Relaxed structures from a DFT study of Al at the coincidence interface of Cu(111) with Si-terminated 3C-SiC(111)

They can include metastable forms and reference structures, such as a clean host or a free molecule. Learned potentials proposed many of the starting structures, and made any amorphous part.

A periodic cell (AlC36Cu90Si36), relaxed in r2SCAN with the first 31 atoms held:
163
Lattice="8.8487 2.1895 0 -6.3205 6.5684 0 0 0 24.6907" pbc="T T T"
Si -6.311 6.565 21.035
Si -2.102 2.193 21.056
Si 0.854 2.906 21.062
Si 3.801 3.646 21.059
Si -4.214 4.379 21.062
Si -1.255 5.106 21.078
Si 1.691 5.828 21.056
Si -3.354 7.295 21.056
Si -0.404 8.031 21.062
C 4.23 1.941 21.624
C 2.111 4.128 21.624
C 5.064 4.869 21.624
C 1.278 1.195 21.674
C 7.186 2.686 21.674
C -0.829 3.401 21.689
C -2.945 5.589 21.689
C 0.008 6.327 21.689
C 2.941 7.057 21.674
Cu 1.317 2.078 23.549
Cu -1.25 2.238 23.498
Cu 6.401 2.279 23.549
Cu -0.014 4.308 23.487
Cu -2.566 4.429 23.487
Cu -3.741 6.535 23.498
Cu 1.226 6.544 23.498
Cu -6.311 6.565 23.499
Cu -1.185 6.579 23.487
Cu 3.686 6.581 23.549
Cu 3.895 2.175 23.578
Cu 2.481 4.3 23.578
Cu 5.029 4.463 23.578
Cu -0.006 1.453 0.898
Cu 2.558 1.46 0.909
Cu 5.101 1.457 0.902
Cu 1.257 3.619 0.901
Cu 3.803 3.648 0.92
Cu -1.278 3.65 0.875
Cu 6.32 3.663 0.909
Cu 0.02 5.814 0.875
Cu 2.531 5.82 0.908
Cu -5.041 5.856 0.898
Cu -2.502 5.856 0.875
Cu 5.051 5.867 0.901
Cu 1.288 8.014 0.898
Cu -1.247 5.108 2.944
Cu 1.28 0.734 2.961
Cu -2.521 2.927 2.959
Cu 0.004 2.914 2.957
Cu 2.543 2.916 2.975
Cu 5.077 2.918 2.974
Cu 7.599 2.916 2.96
Cu -3.773 5.123 2.956
Cu 1.279 5.098 2.959
Cu 3.808 5.113 2.974
Cu -2.5 7.301 2.958
Cu 0.028 7.289 2.956
Cu 2.55 7.299 2.961
Cu -1.255 2.189 5.016
Cu 1.28 2.189 5.022
Cu 3.818 2.192 5.029
Cu 6.345 2.185 5.023
Cu -2.509 4.384 5.019
Cu 0.019 4.374 5.019
Cu 2.55 4.372 5.029
Cu 5.073 4.38 5.03
Cu -6.299 6.569 5.015
Cu -3.765 6.58 5.014
Cu -1.235 6.569 5.018
Cu 1.295 6.558 5.015
Cu 3.817 6.572 5.022
Cu 0.014 1.458 7.062
Cu 2.561 1.468 7.084
Cu 5.092 1.468 7.092
Cu -1.248 3.645 7.08
Cu 1.291 3.636 7.093
Cu 3.818 3.648 7.11
Cu 6.335 3.651 7.085
Cu -5.024 5.848 7.061
Cu 0.037 5.833 7.078
Cu 2.558 5.826 7.083
Cu 5.071 5.842 7.093
Cu -2.5 5.85 7.078
Cu 1.297 8.018 7.061
Cu 1.292 0.743 9.103
Cu 0.013 2.898 9.147
Cu 7.601 2.912 9.104
Cu -3.771 5.133 9.144
Cu 0.055 7.295 9.145
Cu 2.571 7.291 9.102
Cu -2.531 2.923 9.165
Cu 2.566 2.915 9.184
Cu 5.084 2.928 9.185
Al -1.234 5.109 9.182
Cu 1.306 5.079 9.162
Cu 3.815 5.102 9.182
Cu -2.48 7.324 9.163
Cu -6.294 6.568 11.114
Cu 6.345 2.13 11.217
Cu -1.302 2.15 11.192
Cu 1.24 2.222 11.215
Cu 1.361 6.53 11.187
Cu -3.766 6.649 11.186
Cu 3.876 6.597 11.209
Cu -2.508 4.408 11.287
Cu 0.012 4.358 11.289
Cu -1.208 6.566 11.287
Cu 3.814 2.198 11.358
Cu 2.567 4.381 11.352
Cu 5.083 4.372 11.359
Si -1.255 5.105 13.436
Si -6.312 6.565 13.442
Si 2.945 0.734 13.451
Si 0.84 2.938 13.453
Si 3.801 3.646 13.474
Si -4.181 4.375 13.453
Si 6.751 4.361 13.452
Si 1.706 5.842 13.451
Si -0.426 8.004 13.454
C 1.262 1.225 14.104
C 4.216 1.94 14.116
C 7.166 2.658 14.104
C -0.845 3.402 14.115
C 2.115 4.139 14.117
C 5.071 4.859 14.117
C -2.935 5.602 14.114
C 0.014 6.312 14.115
C 2.973 7.054 14.104
Si 1.268 1.218 16
Si 4.219 1.943 16.015
Si 7.169 2.666 16
Si -0.838 3.402 16.009
Si 2.117 4.136 16.015
Si 5.067 4.86 16.016
Si -2.939 5.596 16.008
Si 0.011 6.318 16.009
Si 2.965 7.053 16
C -0.418 1.698 16.627
C 2.534 2.43 16.635
C 5.488 3.156 16.635
C -2.521 3.893 16.639
C 0.428 4.616 16.639
C 3.381 5.352 16.635
C -4.626 6.084 16.627
C -1.673 6.808 16.639
C 1.277 7.535 16.627
Si -0.414 1.699 18.521
Si 2.537 2.428 18.532
Si 5.488 3.16 18.532
Si -2.522 3.892 18.537
Si 0.429 4.615 18.537
Si 3.379 5.35 18.532
Si -4.626 6.08 18.521
Si -1.673 6.809 18.537
Si 1.274 7.537 18.521
C 3.801 3.646 19.146
C -6.312 6.565 19.143
C -2.093 2.189 19.152
C 0.848 2.908 19.155
C -4.21 4.383 19.154
C -1.255 5.106 19.17
C 1.69 5.838 19.152
C -3.363 7.29 19.152
C -0.404 8.026 19.155

A periodic cell (AlC36Cu90Si36), relaxed in r2SCAN with the first 31 atoms held:
163
Lattice="8.8487 2.1895 0 -6.3205 6.5684 0 0 0 24.6907" pbc="T T T"
Si -6.311 6.565 21.035
Si -2.102 2.193 21.056
Si 0.854 2.906 21.062
Si 3.801 3.646 21.059
Si -4.214 4.379 21.062
Si -1.255 5.106 21.078
Si 1.691 5.828 21.056
Si -3.354 7.295 21.056
Si -0.404 8.031 21.062
C 4.23 1.941 21.624
C 2.111 4.128 21.624
C 5.064 4.869 21.624
C 1.278 1.195 21.674
C 7.186 2.686 21.674
C -0.829 3.401 21.689
C -2.945 5.589 21.689
C 0.008 6.327 21.689
C 2.941 7.057 21.674
Cu 1.317 2.078 23.549
Cu -1.25 2.238 23.498
Cu 6.401 2.279 23.549
Cu -0.014 4.308 23.487
Cu -2.566 4.429 23.487
Cu -3.741 6.535 23.498
Cu 1.226 6.544 23.498
Cu -6.311 6.565 23.499
Cu -1.185 6.579 23.487
Cu 3.686 6.581 23.549
Cu 3.895 2.175 23.578
Cu 2.481 4.3 23.578
Cu 5.029 4.463 23.578
Cu -0.005 1.453 0.9
Cu 2.559 1.458 0.907
Cu 5.102 1.456 0.902
Cu 1.258 3.619 0.901
Cu 3.805 3.647 0.917
Cu -1.276 3.651 0.875
Cu 6.322 3.663 0.909
Cu 0.02 5.814 0.876
Cu 2.531 5.82 0.908
Cu -5.041 5.854 0.899
Cu -2.502 5.855 0.874
Cu 5.052 5.865 0.9
Cu 1.289 8.014 0.901
Cu -1.248 5.108 2.945
Cu 1.282 0.73 2.961
Cu -2.517 2.926 2.959
Cu 0.006 2.915 2.958
Cu 2.545 2.914 2.968
Cu 5.08 2.916 2.971
Cu 7.602 2.917 2.964
Cu -3.772 5.117 2.954
Cu 1.28 5.098 2.96
Cu 3.809 5.111 2.971
Cu -2.5 7.297 2.958
Cu 0.027 7.289 2.96
Cu 2.549 7.296 2.964
Cu -1.248 2.194 5.022
Cu 1.284 2.186 5.016
Cu 3.822 2.188 5.02
Cu 6.349 2.187 5.024
Cu -2.505 4.383 5.024
Cu 0.017 4.378 5.021
Cu 2.551 4.37 5.02
Cu 5.08 4.38 5.022
Cu -6.296 6.565 5.017
Cu -3.763 6.566 5.014
Cu -1.236 6.567 5.026
Cu 1.288 6.557 5.024
Cu 3.817 6.566 5.022
Cu 0.019 1.455 7.06
Cu 2.568 1.454 7.068
Cu 5.099 1.463 7.09
Cu 1.285 3.637 7.08
Cu 3.827 3.649 7.09
Cu -1.246 3.654 7.096
Cu 6.343 3.656 7.083
Cu -5.023 5.837 7.066
Cu -2.493 5.842 7.094
Cu 0.028 5.829 7.099
Cu 2.555 5.824 7.079
Cu 5.079 5.842 7.089
Cu 1.297 8.019 7.069
Cu 1.292 0.732 9.107
Cu -0.003 2.9 9.143
Cu 7.602 2.908 9.108
Cu -3.755 5.132 9.14
Cu 0.057 7.282 9.147
Cu 2.572 7.286 9.107
Cu -2.526 2.933 9.16
Al 2.571 2.907 9.193
Cu 5.101 2.928 9.181
Cu -1.229 5.102 9.181
Cu 1.293 5.079 9.163
Cu 3.823 5.115 9.171
Cu -2.454 7.303 9.158
Cu -6.3 6.564 11.12
Cu -1.308 2.149 11.188
Cu 6.343 2.118 11.215
Cu 1.22 2.208 11.226
Cu 1.361 6.528 11.189
Cu -3.758 6.644 11.185
Cu 3.884 6.603 11.205
Cu -2.497 4.41 11.268
Cu 0.007 4.358 11.282
Cu -1.202 6.548 11.273
Cu 3.819 2.188 11.367
Cu 2.57 4.386 11.355
Cu 5.088 4.373 11.359
Si 6.749 4.362 13.45
Si -1.256 5.106 13.433
Si -6.315 6.566 13.446
Si 2.942 0.735 13.452
Si 0.838 2.938 13.457
Si 3.799 3.649 13.474
Si -4.184 4.377 13.451
Si 1.706 5.842 13.452
Si -0.426 8.005 13.453
C 1.261 1.225 14.107
C 4.216 1.941 14.115
C 7.164 2.66 14.105
C -0.848 3.405 14.114
C 2.113 4.139 14.12
C 5.07 4.862 14.114
C -2.936 5.602 14.111
C 0.012 6.313 14.113
C 2.971 7.056 14.106
Si 1.268 1.219 16.001
Si 4.218 1.944 16.014
Si 7.168 2.668 16
Si -0.84 3.404 16.008
Si 2.116 4.136 16.016
Si 5.066 4.862 16.014
Si -2.94 5.597 16.007
Si 0.009 6.319 16.008
Si 2.964 7.054 16
C -0.419 1.699 16.627
C 2.533 2.431 16.636
C 5.486 3.158 16.634
C -2.522 3.894 16.639
C 0.427 4.617 16.639
C 3.38 5.352 16.635
C -4.626 6.084 16.628
C -1.675 6.809 16.638
C 1.275 7.536 16.627
Si -0.415 1.7 18.521
Si 2.537 2.429 18.532
Si 5.487 3.161 18.531
Si -2.522 3.893 18.537
Si 0.428 4.616 18.537
Si 3.378 5.35 18.532
Si -4.626 6.08 18.521
Si -1.673 6.809 18.536
Si 1.273 7.537 18.521
C 3.8 3.646 19.146
C -6.312 6.566 19.142
C -2.094 2.189 19.152
C 0.848 2.909 19.155
C -4.21 4.383 19.155
C -1.256 5.106 19.17
C 1.689 5.839 19.152
C -3.363 7.29 19.152
C -0.405 8.027 19.154

A periodic cell (AlC36Cu90Si36), relaxed in r2SCAN with the first 31 atoms held:
163
Lattice="8.8487 2.1895 0 -6.3205 6.5684 0 0 0 24.6907" pbc="T T T"
Si -6.311 6.565 21.035
Si -2.102 2.193 21.056
Si 0.854 2.906 21.062
Si 3.801 3.646 21.059
Si -4.214 4.379 21.062
Si -1.255 5.106 21.078
Si 1.691 5.828 21.056
Si -3.354 7.295 21.056
Si -0.404 8.031 21.062
C 4.23 1.941 21.624
C 2.111 4.128 21.624
C 5.064 4.869 21.624
C 1.278 1.195 21.674
C 7.186 2.686 21.674
C -0.829 3.401 21.689
C -2.945 5.589 21.689
C 0.008 6.327 21.689
C 2.941 7.057 21.674
Cu 1.317 2.078 23.549
Cu -1.25 2.238 23.498
Cu 6.401 2.279 23.549
Cu -0.014 4.308 23.487
Cu -2.566 4.429 23.487
Cu -3.741 6.535 23.498
Cu 1.226 6.544 23.498
Cu -6.311 6.565 23.499
Cu -1.185 6.579 23.487
Cu 3.686 6.581 23.549
Cu 3.895 2.175 23.578
Cu 2.481 4.3 23.578
Cu 5.029 4.463 23.578
Cu -0.004 1.449 0.897
Cu 2.56 1.456 0.905
Cu 5.103 1.454 0.9
Cu -1.276 3.647 0.873
Cu 1.259 3.617 0.899
Cu 3.805 3.645 0.916
Cu 6.324 3.66 0.906
Cu 0.021 5.811 0.873
Cu 2.531 5.818 0.908
Cu -5.04 5.851 0.898
Cu -2.501 5.852 0.872
Cu 5.053 5.863 0.901
Cu 1.29 8.011 0.898
Cu -1.246 5.1 2.941
Cu 1.286 0.725 2.959
Cu -2.515 2.918 2.956
Cu 0.009 2.909 2.953
Cu 2.546 2.909 2.966
Cu 5.082 2.912 2.966
Cu 7.605 2.911 2.96
Cu -3.771 5.112 2.955
Cu 1.28 5.093 2.959
Cu 3.81 5.106 2.969
Cu -2.497 7.291 2.953
Cu 0.031 7.282 2.954
Cu 2.551 7.291 2.964
Cu -1.243 2.184 5.017
Cu 1.285 2.178 5.013
Cu 3.825 2.179 5.01
Cu 6.354 2.178 5.013
Cu -2.504 4.369 5.018
Cu 0.019 4.365 5.019
Cu 2.55 4.362 5.018
Cu 5.079 4.372 5.018
Cu 1.292 6.548 5.021
Cu -6.291 6.558 5.015
Cu -3.759 6.56 5.011
Cu -1.232 6.553 5.014
Cu 3.819 6.558 5.022
Cu 0.029 1.446 7.065
Cu 2.57 1.449 7.058
Cu 5.105 1.449 7.064
Cu -1.244 3.638 7.092
Cu 1.289 3.626 7.078
Cu 3.824 3.635 7.076
Cu 6.349 3.645 7.066
Cu -5.017 5.829 7.064
Cu -2.489 5.824 7.076
Cu 0.033 5.814 7.09
Cu 2.558 5.809 7.081
Cu 5.079 5.827 7.093
Cu 1.305 8.008 7.061
Cu 1.305 0.729 9.107
Cu 0.004 2.893 9.137
Cu 2.562 2.9 9.136
Cu 5.105 2.916 9.13
Cu 7.609 2.896 9.104
Cu -3.746 5.121 9.142
Cu -2.46 7.286 9.113
Cu 0.069 7.262 9.13
Cu 2.585 7.272 9.104
Cu -2.523 2.915 9.16
Cu -1.227 5.089 9.174
Cu 1.303 5.055 9.157
Cu 3.821 5.086 9.172
Cu -6.286 6.553 11.116
Cu -1.301 2.134 11.186
Cu 6.35 2.097 11.206
Cu 1.23 2.219 11.199
Al 3.834 2.165 11.205
Cu 1.382 6.508 11.177
Cu -3.746 6.631 11.196
Cu 3.903 6.581 11.201
Cu 0.022 4.345 11.273
Cu -2.481 4.396 11.271
Cu 2.585 4.362 11.349
Cu -1.183 6.525 11.258
Cu 5.098 4.351 11.353
Si 0.84 2.938 13.45
Si 6.748 4.367 13.449
Si -1.257 5.109 13.431
Si 1.702 5.845 13.446
Si -6.32 6.567 13.441
Si 3.799 3.673 13.506
Si -4.185 4.383 13.451
Si -3.389 7.291 13.474
Si -0.422 8.007 13.454
C 1.254 1.226 14.111
C 4.21 1.946 14.103
C 7.161 2.664 14.107
C -0.845 3.407 14.111
C 2.107 4.145 14.126
C 5.074 4.873 14.128
C -2.935 5.6 14.121
C 0.01 6.316 14.114
C 2.969 7.057 14.103
Si 1.264 1.221 16.005
Si 4.216 1.946 16.011
Si 7.167 2.67 16.002
Si -0.84 3.406 16.008
Si 2.112 4.139 16.021
Si 5.067 4.866 16.023
Si -2.94 5.597 16.013
Si 0.009 6.321 16.008
Si 2.962 7.055 16
C -0.421 1.701 16.629
C 2.531 2.432 16.635
C 5.484 3.159 16.634
C -2.521 3.896 16.643
C 0.424 4.62 16.641
C 3.379 5.355 16.637
C -4.628 6.086 16.628
C -1.676 6.813 16.637
C 1.274 7.538 16.627
Si -0.416 1.702 18.522
Si 2.536 2.429 18.532
Si 5.485 3.161 18.532
Si -2.522 3.894 18.54
Si 0.427 4.617 18.538
Si 3.377 5.351 18.533
Si -4.627 6.081 18.522
Si -1.674 6.812 18.536
Si 1.272 7.539 18.521
C 3.8 3.647 19.146
C -6.313 6.567 19.142
C -2.095 2.19 19.152
C 0.847 2.91 19.154
C -4.211 4.384 19.155
C -1.256 5.108 19.17
C 1.688 5.84 19.152
C -3.364 7.291 19.152
C -0.405 8.028 19.154

A periodic cell (AlC36Cu90Si36), relaxed in r2SCAN with the first 31 atoms held:
163
Lattice="8.8487 2.1895 0 -6.3205 6.5684 0 0 0 24.6907" pbc="T T T"
Si -6.311 6.565 21.035
Si -2.102 2.193 21.056
Si 0.854 2.906 21.062
Si 3.801 3.646 21.059
Si -4.214 4.379 21.062
Si -1.255 5.106 21.078
Si 1.691 5.828 21.056
Si -3.354 7.295 21.056
Si -0.404 8.031 21.062
C 4.23 1.941 21.624
C 2.111 4.128 21.624
C 5.064 4.869 21.624
C 1.278 1.195 21.674
C 7.186 2.686 21.674
C -0.829 3.401 21.689
C -2.945 5.589 21.689
C 0.008 6.327 21.689
C 2.941 7.057 21.674
Cu 1.317 2.078 23.549
Cu -1.25 2.238 23.498
Cu 6.401 2.279 23.549
Cu -0.014 4.308 23.487
Cu -2.566 4.429 23.487
Cu -3.741 6.535 23.498
Cu 1.226 6.544 23.498
Cu -6.311 6.565 23.499
Cu -1.185 6.579 23.487
Cu 3.686 6.581 23.549
Cu 3.895 2.175 23.578
Cu 2.481 4.3 23.578
Cu 5.029 4.463 23.578
Cu -0.006 1.452 0.898
Cu 2.558 1.458 0.907
Cu 5.101 1.456 0.901
Cu -1.278 3.649 0.875
Cu 1.257 3.618 0.902
Cu 3.803 3.647 0.918
Cu 6.321 3.662 0.907
Cu 0.019 5.813 0.875
Cu 2.53 5.819 0.909
Cu -5.042 5.854 0.899
Cu -2.503 5.854 0.875
Cu 5.051 5.865 0.902
Cu 1.288 8.013 0.9
Cu -1.25 5.104 2.946
Cu 1.281 0.731 2.961
Cu -2.521 2.922 2.958
Cu 0.003 2.914 2.957
Cu 2.543 2.914 2.971
Cu 5.077 2.915 2.971
Cu 7.6 2.916 2.96
Cu -3.776 5.118 2.957
Cu 1.276 5.096 2.963
Cu 3.806 5.109 2.973
Cu -2.501 7.296 2.955
Cu 0.027 7.286 2.956
Cu 2.547 7.295 2.965
Cu -1.254 2.19 5.021
Cu 1.278 2.189 5.017
Cu 3.82 2.187 5.019
Cu 6.35 2.184 5.017
Cu -2.512 4.375 5.02
Cu 0.013 4.372 5.027
Cu 2.545 4.368 5.028
Cu 5.071 4.376 5.026
Cu -6.297 6.567 5.015
Cu -3.765 6.571 5.013
Cu -1.237 6.563 5.019
Cu 1.288 6.555 5.025
Cu 3.813 6.564 5.024
Cu 0.016 1.458 7.062
Cu 2.559 1.464 7.068
Cu 5.098 1.464 7.08
Cu -1.253 3.646 7.097
Cu 1.282 3.635 7.095
Cu 3.814 3.647 7.1
Cu 6.336 3.651 7.079
Cu -5.027 5.838 7.061
Cu -2.497 5.833 7.079
Cu 0.028 5.823 7.093
Cu 2.552 5.82 7.087
Cu 5.07 5.835 7.097
Cu 1.298 8.019 7.063
Cu 1.28 0.737 9.105
Cu 0.002 2.898 9.144
Cu 7.595 2.908 9.103
Cu -3.766 5.119 9.148
Cu 0.061 7.278 9.142
Cu 2.569 7.282 9.106
Cu -2.53 2.928 9.16
Cu 2.553 2.917 9.18
Cu 5.086 2.937 9.177
Cu -1.229 5.093 9.185
Cu 1.292 5.071 9.164
Cu 3.808 5.1 9.181
Al -2.474 7.308 9.171
Cu -6.309 6.557 11.117
Cu -1.31 2.144 11.184
Cu 6.335 2.112 11.212
Cu 1.226 2.215 11.216
Cu 1.353 6.515 11.185
Cu -3.786 6.624 11.201
Cu 3.868 6.588 11.214
Cu 0.007 4.348 11.278
Cu -2.506 4.395 11.279
Cu -1.2 6.535 11.288
Cu 3.802 2.181 11.364
Cu 2.564 4.373 11.354
Cu 5.079 4.361 11.351
Si 6.751 4.363 13.447
Si -1.256 5.107 13.438
Si -6.31 6.566 13.444
Si 2.946 0.736 13.453
Si 0.84 2.938 13.453
Si 3.802 3.647 13.474
Si -4.181 4.378 13.454
Si 1.707 5.842 13.451
Si -0.425 8.005 13.454
C 1.263 1.226 14.106
C 4.219 1.941 14.118
C 7.168 2.66 14.102
C -0.845 3.404 14.112
C 2.115 4.139 14.116
C 5.072 4.862 14.115
C -2.934 5.602 14.116
C 0.014 6.313 14.114
C 2.973 7.055 14.105
Si 1.269 1.22 16
Si 4.22 1.943 16.015
Si 7.17 2.668 15.999
Si -0.838 3.403 16.008
Si 2.117 4.136 16.015
Si 5.068 4.861 16.014
Si -2.939 5.597 16.009
Si 0.011 6.319 16.009
Si 2.965 7.053 16
C -0.417 1.699 16.627
C 2.534 2.431 16.635
C 5.488 3.158 16.635
C -2.521 3.893 16.639
C 0.428 4.617 16.639
C 3.382 5.352 16.634
C -4.626 6.085 16.627
C -1.673 6.809 16.64
C 1.277 7.537 16.627
Si -0.414 1.7 18.521
Si 2.537 2.429 18.532
Si 5.488 3.161 18.532
Si -2.522 3.893 18.537
Si 0.429 4.616 18.537
Si 3.379 5.349 18.531
Si -4.625 6.081 18.521
Si -1.673 6.81 18.537
Si 1.274 7.538 18.521
C 3.801 3.646 19.146
C -6.311 6.566 19.143
C -2.093 2.189 19.152
C 0.849 2.908 19.155
C -4.21 4.383 19.154
C -1.255 5.106 19.17
C 1.69 5.839 19.152
C -3.362 7.29 19.152
C -0.404 8.027 19.155

A periodic cell (AlC36Cu90Si36), relaxed in r2SCAN with the first 31 atoms held:
163
Lattice="8.8487 2.1895 0 -6.3205 6.5684 0 0 0 24.6907" pbc="T T T"
Si -6.311 6.565 21.035
Si -2.102 2.193 21.056
Si 0.854 2.906 21.062
Si 3.801 3.646 21.059
Si -4.214 4.379 21.062
Si -1.255 5.106 21.078
Si 1.691 5.828 21.056
Si -3.354 7.295 21.056
Si -0.404 8.031 21.062
C 4.23 1.941 21.624
C 2.111 4.128 21.624
C 5.064 4.869 21.624
C 1.278 1.195 21.674
C 7.186 2.686 21.674
C -0.829 3.401 21.689
C -2.945 5.589 21.689
C 0.008 6.327 21.689
C 2.941 7.057 21.674
Cu 1.317 2.078 23.549
Cu -1.25 2.238 23.498
Cu 6.401 2.279 23.549
Cu -0.014 4.308 23.487
Cu -2.566 4.429 23.487
Cu -3.741 6.535 23.498
Cu 1.226 6.544 23.498
Cu -6.311 6.565 23.499
Cu -1.185 6.579 23.487
Cu 3.686 6.581 23.549
Cu 3.895 2.175 23.578
Cu 2.481 4.3 23.578
Cu 5.029 4.463 23.578
Cu -0.004 1.45 0.899
Cu 2.561 1.457 0.908
Cu 5.103 1.455 0.904
Cu -1.275 3.649 0.875
Cu 1.26 3.617 0.901
Cu 3.806 3.646 0.919
Cu 6.323 3.662 0.908
Cu 0.021 5.812 0.876
Cu 2.532 5.818 0.906
Cu -5.04 5.853 0.897
Cu -2.5 5.854 0.876
Cu 5.053 5.865 0.901
Cu 1.289 8.012 0.9
Cu -1.244 5.105 2.948
Cu 1.285 0.727 2.961
Cu -2.516 2.925 2.959
Cu 0.009 2.911 2.955
Cu 2.549 2.911 2.97
Cu 5.082 2.915 2.974
Cu 7.601 2.913 2.961
Cu -3.771 5.119 2.956
Cu 1.283 5.094 2.958
Cu 3.812 5.109 2.971
Cu -2.497 7.296 2.962
Cu 0.03 7.285 2.961
Cu 2.551 7.291 2.959
Cu -1.248 2.188 5.013
Cu 1.288 2.18 5.014
Cu 3.826 2.186 5.029
Cu 6.35 2.18 5.026
Cu -2.506 4.383 5.02
Cu 0.024 4.37 5.019
Cu 2.558 4.364 5.021
Cu 5.08 4.378 5.026
Cu 1.294 6.548 5.021
Cu -6.296 6.557 5.008
Cu -3.759 6.569 5.022
Cu -1.232 6.562 5.03
Cu 3.819 6.565 5.02
Cu 0.022 1.443 7.048
Cu 2.574 1.457 7.082
Cu 5.099 1.459 7.101
Cu -1.246 3.648 7.081
Cu 1.302 3.63 7.079
Cu 3.829 3.642 7.104
Cu 6.34 3.648 7.081
Cu -5.022 5.837 7.061
Cu -2.491 5.84 7.1
Cu 0.035 5.823 7.095
Cu 2.564 5.814 7.078
Cu 5.079 5.84 7.091
Cu 1.3 8.006 7.063
Cu 1.312 0.725 9.107
Al 0.02 2.895 9.149
Cu 7.6 2.888 9.103
Cu -3.751 5.123 9.14
Cu 0.057 7.271 9.147
Cu 2.58 7.279 9.101
Cu -2.531 2.924 9.162
Cu 2.588 2.905 9.184
Cu 5.095 2.918 9.185
Cu -1.23 5.105 9.188
Cu 1.311 5.076 9.162
Cu 3.822 5.096 9.175
Cu -2.461 7.306 9.166
Cu -6.289 6.557 11.12
Cu -1.309 2.133 11.196
Cu 6.349 2.112 11.216
Cu 1.258 2.203 11.23
Cu 1.367 6.522 11.185
Cu -3.75 6.628 11.185
Cu 3.893 6.591 11.2
Cu -2.489 4.402 11.278
Cu 0.024 4.356 11.292
Cu 2.584 4.379 11.35
Cu -1.197 6.547 11.278
Cu 3.82 2.179 11.365
Cu 5.089 4.357 11.352
Si 2.941 0.738 13.45
Si -1.258 5.106 13.438
Si 1.702 5.842 13.45
Si -6.318 6.567 13.446
Si 0.835 2.942 13.455
Si 3.8 3.651 13.473
Si -4.186 4.379 13.45
Si 6.748 4.363 13.453
Si -0.427 8.006 13.455
C 1.259 1.227 14.104
C 4.215 1.943 14.113
C 7.163 2.66 14.108
C -0.849 3.406 14.119
C 2.113 4.141 14.117
C 5.068 4.864 14.116
C -2.939 5.604 14.111
C 0.01 6.314 14.115
C 2.969 7.056 14.104
Si 1.266 1.22 16
Si 4.217 1.945 16.014
Si 7.167 2.668 16.002
Si -0.841 3.405 16.01
Si 2.115 4.138 16.015
Si 5.065 4.863 16.014
Si -2.941 5.598 16.007
Si 0.009 6.32 16.009
Si 2.962 7.054 16
C -0.42 1.7 16.628
C 2.532 2.432 16.634
C 5.485 3.159 16.634
C -2.523 3.895 16.639
C 0.427 4.618 16.64
C 3.38 5.353 16.636
C -4.628 6.085 16.626
C -1.676 6.81 16.638
C 1.274 7.536 16.628
Si -0.415 1.701 18.521
Si 2.536 2.429 18.531
Si 5.486 3.161 18.531
Si -2.523 3.894 18.537
Si 0.428 4.616 18.537
Si 3.377 5.351 18.532
Si -4.627 6.081 18.52
Si -1.674 6.81 18.536
Si 1.273 7.538 18.521
C 3.8 3.647 19.146
C -6.313 6.566 19.143
C -2.094 2.19 19.152
C 0.847 2.909 19.155
C -4.211 4.384 19.155
C -1.256 5.107 19.17
C 1.689 5.839 19.153
C -3.364 7.291 19.152
C -0.406 8.027 19.154
